Relaxed point defects in Ba2Ni5Ge4 (C2/m)

Each is one defect in a periodic cell, named by the atoms that it adds and removes. Nearby atoms may have rearranged, and its site needn't be the most stable one. Unless it was free, the lattice is the bulk crystal's, which may come from another functional.

One Ni vacancy (Ba10Ge20Ni24), relaxed in r2SCAN:
54
Lattice="4.5673 0 -8.4169 3.3261 0 16.7963 -10.7978 -10.0462 8.4356" pbc="T T T"
Ge 3.6 0 -5.947
Ni 0.395 -2.054 -1.634
Ge -1.552 -6.011 -0.471
Ge 4.383 0 -0.366
Ni -0.002 -4.022 0.01
Ni 0.106 0 0.016
Ge 1.627 -1.937 0.336
Ge -4.604 -8.11 0.355
Ni -2.4 -4.071 0.634
Ni 5.747 0 1.518
Ni -0.326 -1.999 1.616
Ge -0.956 -3.997 2.509
Ba -3.818 -6.061 3.005
Ba 2.437 0 2.971
Ba -6.991 -8.055 5.432
Ba -0.766 -6.044 5.396
Ba -0.761 -1.991 5.414
Ba 5.481 0 5.438
Ge -3.598 -8.088 5.94
Ge -3.599 -4.033 5.852
Ge 2.632 -1.958 5.921
Ni -4.103 -6.038 6.803
Ni 2.128 -4.008 6.784
Ni 1.838 0 6.804
Ni -2.168 -7.976 7.83
Ni -2.188 -3.976 7.76
Ni 4.062 -2.07 7.812
Ge 0.111 -4.035 7.927
Ni -4.561 -8.021 8.398
Ni 1.669 -2.026 8.379
Ge 3.188 0 8.73
Ge -3.026 -5.984 8.869
Ni 5.486 0 8.949
Ni -0.737 -5.975 9.032
Ni -6.899 -7.96 9.088
Ni -0.669 -2.086 9.069
Ni -5.053 -6.034 10.018
Ni 1.178 -4.012 9.999
Ge 0.707 -6.049 10.907
Ge -5.498 -8.054 10.978
Ge 0.732 -1.992 10.959
Ba -2.129 -8.057 11.385
Ba -2.155 -3.985 11.403
Ba 4.101 -1.989 11.366
Ba 0.897 -4.002 13.794
Ge -1.936 -6.013 14.25
Ge 4.389 0 14.508
Ni -2.51 -7.992 15.181
Ni -0.525 -6.07 16.158
Ge -4.453 -8.008 16.437
Ge 1.778 -2.039 16.418
Ni -2.906 -6.024 16.825
Ge -1.363 -4.062 17.267
Ni -3.23 -8.047 18.431
